Relaxed structures from a DFT study of F on O's site in a stack of orthorhombic Hf0.5Zr0.5O2 between TiN(111) electrodes with 5.6 more O per nm²

They can include metastable forms and reference structures, such as a clean host or a free molecule. Learned potentials proposed many of the starting structures, and made any amorphous part.

A periodic cell (FHf36N60O161Ti80Zr36), relaxed in HSE06:
374
Lattice="15.1531 0 0 0 10.5307 0 -0.4786 1.3889 25.1728" pbc="T T T"
Ti 10.685 2.484 0.034
Ti 4.664 2.644 0.025
Ti 6.194 5.167 0.027
Ti 10.755 7.799 0.031
Ti 4.64 7.923 0.016
Ti 3.199 10.308 0.046
Ti 6.234 10.434 0.023
Ti 0.123 10.507 0.005
Ti 7.722 2.422 0.077
Ti 1.798 2.542 0.05
Ti 3.232 5.071 0.077
Ti 9.225 5.088 0.065
Ti 12.312 5.269 0.052
Ti 7.75 7.725 0.054
Ti 1.759 7.821 0.062
Ti 9.217 10.346 0.068
N 12.295 3.453 1.021
N 1.677 0.765 1.113
N 4.698 0.786 1.109
N 10.737 0.758 1.133
N 13.767 0.828 1.091
N 0.214 3.434 1.079
N 6.206 3.43 1.126
N 1.663 6.033 1.115
N 7.751 6.027 1.135
N 10.779 6.023 1.095
N 4.713 6.07 1.127
N 0.155 8.696 1.066
N 6.204 8.691 1.121
N 12.312 8.712 1.074
N 7.754 0.752 1.157
N 9.153 3.349 1.167
N 3.221 3.404 1.214
N 13.783 6.087 1.175
N 9.19 8.624 1.153
N 3.199 8.661 1.213
Ti 10.717 4.258 2.214
Ti 13.838 4.35 2.231
Ti 10.734 9.53 2.224
Ti 13.822 9.642 2.244
Ti 9.254 1.631 2.315
Ti 12.33 1.626 2.308
Ti 0.081 1.655 2.256
Ti 3.16 1.693 2.285
Ti 6.256 1.667 2.264
Ti 1.737 4.274 2.303
Ti 7.664 4.323 2.314
Ti 0.101 6.944 2.293
Ti 6.258 6.941 2.266
Ti 9.279 6.906 2.298
Ti 3.191 6.963 2.297
Ti 1.748 9.548 2.308
Ti 7.67 9.589 2.318
Ti 4.67 4.221 2.376
Ti 12.308 6.892 2.362
Ti 4.654 9.494 2.356
N 1.664 2.548 3.529
N 10.764 2.522 3.533
N 13.786 2.564 3.519
N 0.158 5.184 3.52
N 12.282 5.184 3.522
N 1.655 7.813 3.527
N 10.768 7.786 3.54
N 13.786 7.827 3.526
N 0.152 10.448 3.518
N 12.284 10.457 3.517
N 4.703 2.531 3.561
N 7.724 2.523 3.587
N 6.202 5.148 3.56
N 9.228 5.149 3.556
N 3.192 5.176 3.564
N 4.705 7.803 3.564
N 7.726 7.788 3.579
N 3.187 10.442 3.557
N 6.2 10.411 3.559
N 9.226 10.413 3.561
Ti 1.62 0.83 4.741
Ti 4.731 0.819 4.718
Ti 12.248 3.478 4.7
Ti 4.74 6.082 4.72
Ti 12.247 8.741 4.712
Ti 10.728 0.77 4.788
Ti 13.847 0.797 4.824
Ti 0.113 3.37 4.767
Ti 9.288 3.444 4.763
Ti 7.664 6.034 4.847
Ti 10.719 6.027 4.791
Ti 1.634 6.091 4.756
Ti 13.856 6.056 4.829
Ti 0.106 8.642 4.776
Ti 9.285 8.706 4.761
Ti 7.663 0.763 4.859
Ti 6.251 3.324 4.859
Ti 3.177 3.412 4.886
Ti 6.241 8.591 4.855
Ti 3.161 8.672 4.88
N 10.767 4.292 5.836
N 10.761 9.568 5.83
N 0.188 1.694 5.947
N 3.178 1.657 5.894
N 3.188 6.928 5.904
N 0.193 6.959 5.948
N 6.164 1.624 5.982
N 9.241 1.624 5.992
N 12.278 1.693 5.965
N 1.637 4.329 5.965
N 4.7 4.266 6.002
N 7.729 4.264 6.044
N 13.77 4.316 5.966
N 6.168 6.889 5.975
N 9.248 6.897 5.986
N 12.277 6.956 5.972
N 4.694 9.521 5.997
N 7.73 9.523 6.041
N 1.631 9.599 5.961
N 13.767 9.585 5.97
Ti 1.712 2.538 7.035
Ti 13.825 2.576 7.01
Ti 10.77 2.651 7.022
Ti 12.142 5.147 7.003
Ti 0.17 5.252 7.013
Ti 1.709 7.807 7.039
Ti 13.829 7.838 7.015
Ti 10.77 7.94 7.032
Ti 12.138 10.406 7.004
Ti 0.173 10.519 7.01
Ti 3.17 10.545 7.042
Ti 4.658 2.436 7.103
Ti 7.7 2.447 7.062
Ti 9.354 5.094 7.058
Ti 6.133 5.193 7.061
Ti 3.172 5.285 7.052
Ti 4.675 7.698 7.106
Ti 7.7 7.708 7.063
Ti 9.352 10.344 7.066
Ti 6.144 10.443 7.056
O 1.648 0.827 8.348
O 10.75 0.857 8.259
O 3.183 3.475 8.264
O 12.307 3.503 8.306
O 1.648 6.096 8.342
O 10.749 6.141 8.259
O 3.164 8.744 8.255
O 12.303 8.768 8.297
O 4.511 0.604 8.54
O 7.491 0.581 8.533
O 14.013 0.781 8.53
O 9.407 3.271 8.513
O -0.059 3.408 8.535
O 7.529 5.867 8.508
O 14.019 6.038 8.531
O 9.372 8.537 8.502
O 6.438 3.193 8.595
O 4.546 5.873 8.559
O 6.392 8.463 8.556
O -0.073 8.677 8.552
Hf 5.818 1.478 9.793
Hf 0.464 1.752 9.77
Hf 8.052 4.265 9.763
Hf 13.465 4.397 9.765
Hf 0.467 7.008 9.771
Hf 7.988 9.42 9.84
Hf 13.471 9.658 9.763
Hf 5.86 6.783 9.893
Hf 10.589 1.926 9.996
Hf 3.315 4.536 10.027
Hf 10.595 7.189 10.01
Hf 3.268 9.8 10.024
O 12.08 5.772 10.615
O 12.071 11.07 10.641
O 1.85 3.146 10.66
O 9.252 5.747 10.696
O 1.824 8.411 10.664
O 4.646 3.091 10.799
O 11.996 3.235 10.847
O 4.598 8.374 10.784
O 12.018 8.513 10.821
O 9.289 11.054 10.773
O 1.889 0.6 10.885
F 7.247 2.484 10.918
O 6.645 5.086 10.891
O 1.914 5.858 10.872
O 6.666 10.459 10.92
O 7.218 7.787 10.956
O 14.498 3.158 11.13
O 14.573 5.792 11.148
O 14.493 8.418 11.145
O 14.56 11.05 11.134
O 4.414 0.631 11.235
O 9.424 3.275 11.246
O 9.435 8.616 11.18
O 4.437 5.914 11.277
Zr 13.035 1.905 12.144
Zr 3.079 2.091 12.095
Zr 10.846 4.681 12.077
Zr 3.068 7.365 12.101
Zr 10.852 9.995 12.058
Zr 0.905 4.538 12.178
O 10.663 6.792 12.248
Zr 13.033 7.187 12.157
Zr 0.889 9.803 12.181
Zr 8.469 7.002 12.421
Zr 5.437 9.597 12.423
Zr 8.539 1.647 12.491
Zr 5.423 4.344 12.45
O 1.655 3.051 13.441
O 6.901 3.11 13.383
O 11.832 3.196 13.394
O 12.376 5.63 13.377
O 2.105 5.838 13.438
O 7.052 5.774 13.411
O 6.879 8.392 13.443
O 11.899 8.525 13.406
O 7.044 11.013 13.447
O 12.287 10.97 13.412
O 2.095 11.098 13.448
O 1.646 8.325 13.453
O 4.331 2.673 13.685
O 9.62 5.209 13.716
O 4.326 7.933 13.681
O 9.59 10.542 13.657
O 14.187 2.429 13.868
O -0.202 5.052 13.911
O 14.191 7.687 13.866
O -0.245 10.343 13.881
O 9.24 2.579 14.114
O 4.687 5.246 14.11
O 9.21 7.873 14.099
O 4.677 10.512 14.075
Hf 10.932 1.59 14.639
Hf 10.927 6.86 14.571
Hf 0.706 1.553 14.715
Hf 5.824 1.62 14.722
Hf 3.007 4.231 14.679
Hf 8.079 4.248 14.713
Hf 13.253 4.18 14.672
Hf 0.708 6.819 14.712
Hf 5.833 6.896 14.732
Hf 3.009 9.498 14.676
Hf 8.078 9.519 14.735
Hf 13.244 9.473 14.691
O 11.871 2.945 15.911
O 12.161 5.581 15.857
O 11.859 8.207 15.895
O 12.17 10.839 15.93
O 1.756 2.931 15.966
O 6.785 2.995 15.972
O 2.063 5.571 15.981
O 7.107 5.622 15.964
O 1.762 8.195 15.978
O 6.803 8.262 15.999
O 2.052 10.831 15.988
O 7.108 10.898 15.985
O 9.802 6.344 16.32
O 14.824 1.022 16.446
O 9.8 1.068 16.374
O 4.116 3.705 16.407
O 14.242 3.668 16.444
O 14.829 6.293 16.438
O 14.258 8.937 16.428
O 4.127 8.971 16.398
O 4.754 1.121 16.486
O 9.138 3.741 16.462
O 4.763 6.397 16.495
O 9.148 9.018 16.479
Zr 13.199 1.936 17.237
Zr 8.186 1.968 17.247
Zr 10.806 4.607 17.175
Zr 13.197 7.218 17.2
Zr 10.795 9.861 17.239
Zr 3.113 1.968 17.298
Zr 0.704 4.577 17.281
Zr 5.728 4.608 17.275
Zr 3.116 7.229 17.294
Zr 8.217 7.214 17.256
Zr 0.703 9.843 17.309
Zr 5.734 9.867 17.271
O 12.162 5.879 18.419
O 11.818 3.244 18.462
O 7.109 5.924 18.516
O 11.839 8.503 18.461
O 12.161 11.15 18.526
O 7.121 11.181 18.525
O 1.75 3.288 18.573
O 6.8 3.293 18.561
O 2.056 5.913 18.572
O 1.763 8.553 18.596
O 6.781 8.553 18.576
O 2.052 11.189 18.581
O 14.244 2.56 18.93
O 9.748 5.225 18.861
O 14.241 7.866 18.919
O 4.139 2.616 19.013
O 9.182 2.569 18.969
O -0.343 5.222 18.966
O 4.69 5.229 18.975
O 9.191 7.847 18.96
O 4.145 7.881 19.005
O -0.333 10.475 19.015
O 4.7 10.499 18.976
O 9.775 10.469 18.962
Hf 13.134 4.289 19.718
Hf 10.865 6.914 19.747
Hf 0.691 1.689 19.826
Hf 5.802 1.69 19.779
Hf 10.827 1.682 19.783
Hf 8.188 4.316 19.809
Hf 0.67 6.943 19.797
Hf 5.796 6.946 19.778
Hf 13.145 9.538 19.77
Hf 8.148 9.56 19.811
Hf 3.068 4.321 19.862
Hf 3.118 9.575 19.859
O 12.102 5.59 20.929
O 11.848 2.981 21.04
O 11.805 8.271 21.022
O 7.062 5.598 21.068
O 7.075 10.874 21.08
O 12.172 10.94 21.131
O 1.723 2.982 21.152
O 6.771 2.995 21.171
O 2.019 5.648 21.178
O 6.785 8.235 21.188
O 1.67 8.271 21.206
O 2.092 10.887 21.18
O 14.217 3.651 21.344
O 9.663 6.255 21.311
O 9.224 3.633 21.445
O 4.678 6.3 21.396
O 14.742 6.368 21.414
O 14.159 8.986 21.424
O 9.705 11.538 21.406
O 4.711 11.575 21.411
O 9.194 8.901 21.473
O -0.323 11.564 21.522
O 4.122 3.663 21.55
O 4.121 8.893 21.558
Zr 10.796 9.842 22.228
Zr 8.173 1.938 22.252
Zr 3.137 1.963 22.268
Zr 13.272 2.082 22.346
Zr 10.816 4.701 22.33
Zr 3.111 7.135 22.322
Zr 8.177 7.134 22.283
Zr 0.579 9.826 22.282
Zr 5.671 4.728 22.415
Zr 0.39 4.758 22.413
Zr 5.662 9.966 22.423
Zr 13.242 7.32 22.571
O 11.691 6.3 23.337
O 11.901 8.864 23.649
O 11.85 3.199 23.724
O 14.06 5.549 23.651
O 6.996 5.91 23.705
O -0.323 3.047 23.837
O 9.572 5.27 23.845
O 4.223 5.71 23.841
O -0.272 8.418 23.826
O 4.221 10.954 23.844
O 7.148 11.053 23.753
O 5.756 3.26 23.916
O 1.481 5.699 23.909
O 5.738 8.539 23.939
O 1.24 10.9 23.933
O 13.332 11.209 23.881
O 8.665 2.814 24.006
O 2.747 2.958 23.998
O 8.73 8.155 23.981
O 2.731 8.264 23.992
O 10.216 10.876 23.982
Ti 13.374 3.914 25.141
Ti 13.274 9.121 25.128
Ti 11.802 1.41 25.163
Ti -0.367 6.639 25.158

A periodic cell (FHf36N60O161Ti80Zr36), relaxed in HSE06:
374
Lattice="15.1531 0 0 0 10.5307 0 -0.4786 1.3889 25.1728" pbc="T T T"
Ti 12.274 0.006 -0.002
Ti 1.793 2.542 0.043
Ti 10.678 2.484 0.046
Ti 4.66 2.641 0.024
Ti 6.196 5.162 0.026
Ti 10.752 7.789 0.036
Ti 4.631 7.919 0.013
Ti 3.191 10.295 0.042
Ti 6.229 10.437 0.026
Ti 7.718 2.417 0.081
Ti 3.228 5.062 0.073
Ti 9.207 5.08 0.066
Ti 12.3 5.261 0.051
Ti 7.746 7.729 0.052
Ti 1.76 7.826 0.053
Ti 9.199 10.346 0.073
N 12.288 3.449 1.025
N 1.674 0.762 1.114
N 4.692 0.781 1.108
N 10.727 0.757 1.137
N 13.761 0.823 1.103
N 0.2 3.432 1.077
N 6.199 3.426 1.132
N 1.66 6.031 1.113
N 7.743 6.026 1.137
N 10.764 6.016 1.1
N 4.706 6.062 1.123
N 0.143 8.695 1.067
N 6.196 8.685 1.121
N 12.302 8.703 1.079
N 7.748 0.752 1.169
N 9.152 3.341 1.174
N 3.22 3.405 1.212
N 13.778 6.083 1.177
N 9.195 8.619 1.151
N 3.202 8.662 1.218
Ti 10.707 4.258 2.223
Ti 13.825 4.356 2.233
Ti 10.721 9.535 2.234
Ti 0.081 1.642 2.272
Ti 9.25 1.632 2.337
Ti 12.331 1.635 2.303
Ti 3.159 1.694 2.276
Ti 6.247 1.659 2.275
Ti 1.729 4.264 2.301
Ti 7.672 4.314 2.311
Ti 0.098 6.928 2.303
Ti 6.246 6.93 2.262
Ti 9.264 6.906 2.298
Ti 3.186 6.968 2.298
Ti 1.737 9.538 2.302
Ti 7.673 9.582 2.308
Ti 13.808 9.649 2.252
Ti 4.664 4.224 2.38
Ti 12.311 6.901 2.357
Ti 4.654 9.499 2.366
N 1.66 2.542 3.516
N 10.755 2.519 3.543
N 13.78 2.562 3.516
N 0.149 5.184 3.518
N 12.274 5.18 3.517
N 1.648 7.808 3.518
N 10.762 7.782 3.542
N 13.781 7.826 3.527
N 0.143 10.443 3.519
N 3.174 10.436 3.548
N 12.276 10.454 3.513
N 4.695 2.526 3.558
N 7.717 2.52 3.595
N 6.196 5.141 3.556
N 9.22 5.138 3.565
N 3.183 5.18 3.555
N 4.698 7.795 3.564
N 7.724 7.786 3.569
N 6.194 10.412 3.563
N 9.214 10.418 3.572
Ti 1.633 0.828 4.738
Ti 12.237 3.465 4.691
Ti 12.216 8.746 4.739
Ti 7.644 0.731 4.849
Ti 10.765 0.738 4.782
Ti 4.689 0.815 4.752
Ti 13.818 0.785 4.829
Ti 6.242 3.325 4.834
Ti 0.116 3.378 4.768
Ti 3.154 3.401 4.844
Ti 9.239 3.431 4.828
Ti 7.66 6.035 4.823
Ti 10.72 6.003 4.787
Ti 1.638 6.089 4.756
Ti 4.729 6.072 4.758
Ti 13.839 6.054 4.832
Ti 0.113 8.646 4.778
Ti 6.238 8.59 4.82
Ti 9.273 8.713 4.769
Ti 3.142 8.654 4.866
N 3.176 1.642 5.904
N 0.189 1.686 5.945
N 1.629 4.313 5.947
N 10.771 4.286 5.854
N 3.189 6.931 5.912
N 10.729 9.571 5.863
N 6.174 1.637 5.969
N 12.274 1.684 5.962
N 7.729 4.244 6.009
N 4.692 4.267 6.007
N 13.762 4.314 5.951
N 6.174 6.866 5.976
N 9.242 6.909 5.987
N 0.192 6.96 5.955
N 12.274 6.954 5.962
N 4.69 9.533 6.014
N 7.712 9.493 6.007
N 1.62 9.585 5.954
N 13.747 9.581 5.976
N 9.196 1.652 6.06
Ti 1.745 2.533 7.022
Ti 13.824 2.589 6.995
Ti 10.815 2.667 7.046
Ti 0.163 5.239 7.015
Ti 12.155 5.156 7.001
Ti 3.129 5.275 7.033
Ti 1.725 7.801 7.041
Ti 13.821 7.841 7.017
Ti 10.788 7.926 7.029
Ti 12.111 10.415 7.025
Ti 0.156 10.506 7.009
Ti 3.125 10.52 7.042
Ti 4.654 2.47 7.072
Ti 6.231 5.127 7.053
Ti 9.348 5.106 7.075
Ti 4.706 7.724 7.083
Ti 7.665 7.69 7.072
Ti 9.3 10.39 7.058
Ti 6.165 10.451 7.079
Ti 7.549 2.484 7.285
O 3.126 3.496 8.238
O 10.797 6.16 8.242
O 3.137 8.746 8.249
O 1.612 0.85 8.318
O 10.725 0.874 8.274
O 12.402 3.519 8.263
O 1.64 6.1 8.335
O 12.301 8.766 8.298
O 7.693 10.765 8.367
O 13.99 0.773 8.51
O -0.03 3.387 8.489
O 4.531 5.909 8.52
O 7.549 6.001 8.45
O 14.015 6.034 8.524
O 6.313 8.401 8.521
O 9.398 8.453 8.543
O -0.075 8.673 8.539
O 4.489 0.558 8.573
O 9.746 3.47 8.568
O 7.496 2.506 9.309
Hf 8.154 4.356 9.655
Hf 5.825 1.551 9.835
Hf 0.45 1.765 9.772
Hf 13.434 4.419 9.778
Hf 0.469 7.023 9.79
Hf 13.456 9.679 9.781
Hf 5.846 6.754 9.902
Hf 7.999 9.377 9.865
Hf 10.469 1.949 10.018
Hf 3.3 4.552 9.994
Hf 10.609 7.217 10.01
Hf 3.306 9.804 10.028
O 12.092 5.789 10.628
O 12.035 11.084 10.633
O 4.563 3.095 10.72
O 1.81 3.161 10.655
O 9.313 5.778 10.745
O 1.833 8.412 10.667
O 11.915 3.255 10.818
O 6.634 4.996 10.788
O 4.599 8.36 10.81
O 12.019 8.532 10.835
O 6.597 10.388 10.828
O 9.228 11.041 10.847
O 1.919 5.873 10.869
O 7.241 7.714 10.937
O 1.885 11.126 10.854
O 14.446 3.159 11.099
O 14.492 8.422 11.139
O 14.548 11.053 11.126
O 14.583 5.8 11.151
O 9.45 8.614 11.211
O 4.385 0.623 11.297
O 9.287 3.271 11.304
O 4.452 5.888 11.276
F 6.695 2.334 11.574
Zr 12.977 1.914 12.118
Zr 3.064 2.091 12.077
Zr 10.825 4.694 12.086
Zr 3.083 7.358 12.104
Zr 10.839 10.018 12.075
Zr 0.912 4.545 12.176
Zr 13.027 7.193 12.173
Zr 0.898 9.802 12.172
O 10.703 6.809 12.294
Zr 5.487 4.261 12.405
Zr 8.494 7.015 12.441
Zr 5.427 9.625 12.439
Zr 8.501 1.681 12.546
O 1.658 3.056 13.439
O 11.827 3.199 13.394
O 12.391 5.617 13.377
O 2.115 5.834 13.432
O 7.088 5.784 13.386
O 1.649 8.32 13.446
O 6.896 8.402 13.423
O 11.913 8.541 13.423
O 12.292 10.98 13.417
O 2.09 11.101 13.434
O 7.029 11.022 13.477
O 4.336 2.648 13.658
O 6.878 3.194 13.659
O 9.644 5.223 13.745
O 4.33 7.935 13.699
O 9.59 10.568 13.688
O 14.186 2.433 13.855
O -0.191 5.056 13.922
O 14.193 7.687 13.881
O -0.236 10.341 13.885
O 4.717 5.23 14.053
O 9.224 7.892 14.127
O 4.686 10.516 14.123
O 9.258 2.594 14.151
Hf 3.042 4.235 14.645
Hf 10.941 6.869 14.576
Hf 0.705 1.563 14.701
Hf 10.941 1.594 14.652
Hf 13.263 4.174 14.664
Hf 0.72 6.819 14.708
Hf 5.842 6.874 14.698
Hf 3.015 9.502 14.67
Hf 8.068 9.526 14.743
Hf 13.256 9.485 14.696
Hf 5.823 1.651 14.783
Hf 8.133 4.282 14.801
O 11.881 2.958 15.918
O 12.183 5.598 15.863
O 11.857 8.222 15.912
O 12.186 10.849 15.938
O 1.76 2.945 15.959
O 2.085 5.575 15.969
O 7.106 5.634 15.983
O 1.762 8.203 15.975
O 6.794 8.26 15.987
O 2.063 10.845 15.981
O 7.114 10.898 16.011
O 6.803 2.984 16.112
O 9.8 6.333 16.328
O 14.836 1.028 16.449
O 9.82 1.07 16.4
O 4.143 3.688 16.378
O 14.26 8.943 16.442
O 4.117 8.972 16.423
O 4.758 1.116 16.533
O 9.165 3.731 16.531
O 14.249 3.67 16.45
O -0.302 6.301 16.451
O 4.763 6.377 16.476
O 9.14 9.024 16.502
Zr 13.209 1.938 17.238
Zr 10.838 4.618 17.187
Zr 13.208 7.222 17.197
Zr 10.803 9.86 17.239
Zr 3.103 1.975 17.288
Zr 8.204 1.953 17.295
Zr 0.723 4.58 17.261
Zr 5.741 4.591 17.289
Zr 3.129 7.223 17.275
Zr 8.211 7.226 17.253
Zr 0.722 9.844 17.297
Zr 5.731 9.862 17.278
O 12.181 5.88 18.428
O 11.829 3.24 18.47
O 7.123 5.919 18.524
O 11.841 8.499 18.471
O 12.175 11.142 18.53
O 1.751 3.279 18.566
O 6.802 3.298 18.633
O 2.071 5.902 18.566
O 1.762 8.542 18.592
O 6.786 8.545 18.574
O 2.067 11.178 18.577
O 7.126 11.172 18.555
O 14.245 2.552 18.945
O 9.778 5.221 18.889
O 14.241 7.858 18.931
O 4.138 2.615 19.016
O 9.186 2.565 19.023
O -0.325 5.212 18.971
O 4.697 5.225 18.984
O 9.19 7.844 18.973
O 4.148 7.871 19.009
O -0.317 10.469 19.017
O 4.718 10.488 19.01
O 9.782 10.47 18.973
Hf 13.149 4.293 19.717
Hf 10.871 6.917 19.748
Hf 0.7 1.681 19.819
Hf 5.804 1.697 19.794
Hf 10.844 1.676 19.787
Hf 8.207 4.325 19.825
Hf 0.683 6.937 19.782
Hf 5.802 6.94 19.776
Hf 13.157 9.536 19.764
Hf 3.121 9.566 19.85
Hf 8.15 9.561 19.81
Hf 3.069 4.317 19.855
O 12.123 5.602 20.941
O 11.846 2.99 21.048
O 11.81 8.276 21.031
O 1.722 2.985 21.149
O 7.074 5.606 21.079
O 7.089 10.879 21.099
O 12.186 10.945 21.136
O 6.766 3.002 21.219
O 2.03 5.651 21.179
O 6.787 8.243 21.188
O 1.676 8.27 21.202
O 2.101 10.888 21.177
O 9.675 6.263 21.327
O 14.214 3.656 21.357
O 4.698 6.3 21.409
O -0.4 6.374 21.412
O 14.16 8.992 21.43
O 9.727 11.545 21.421
O 4.723 11.586 21.437
O 9.224 3.646 21.48
O 9.197 8.909 21.483
O -0.313 11.567 21.524
O 4.122 3.667 21.554
O 4.124 8.895 21.562
Zr 10.802 9.847 22.232
Zr 8.186 1.94 22.259
Zr 3.136 1.968 22.266
Zr 13.272 2.075 22.334
Zr 10.831 4.702 22.33
Zr 3.124 7.139 22.314
Zr 8.181 7.144 22.279
Zr 0.588 9.824 22.275
Zr 5.684 4.714 22.41
Zr 0.394 4.764 22.407
Zr 5.668 9.963 22.421
Zr 13.243 7.316 22.55
O 11.696 6.309 23.34
O 14.061 5.557 23.649
O 11.86 3.204 23.73
O 7.009 5.895 23.72
O 11.906 8.867 23.659
O -0.314 3.053 23.842
O 4.225 5.71 23.848
O -0.273 8.414 23.826
O 7.149 11.046 23.775
O 5.748 3.254 23.931
O 9.6 5.265 23.868
O 1.478 5.694 23.914
O 5.737 8.533 23.939
O 1.237 10.9 23.932
O 4.218 10.95 23.857
O 13.326 11.218 23.884
O 8.661 2.815 24.02
O 2.743 2.955 24.002
O 8.729 8.152 23.986
O 2.729 8.258 23.992
O 10.211 10.871 23.991
Ti 13.382 3.891 25.137
Ti -0.371 6.657 25.149
Ti 13.286 9.109 25.13
Ti -0.364 1.389 25.17
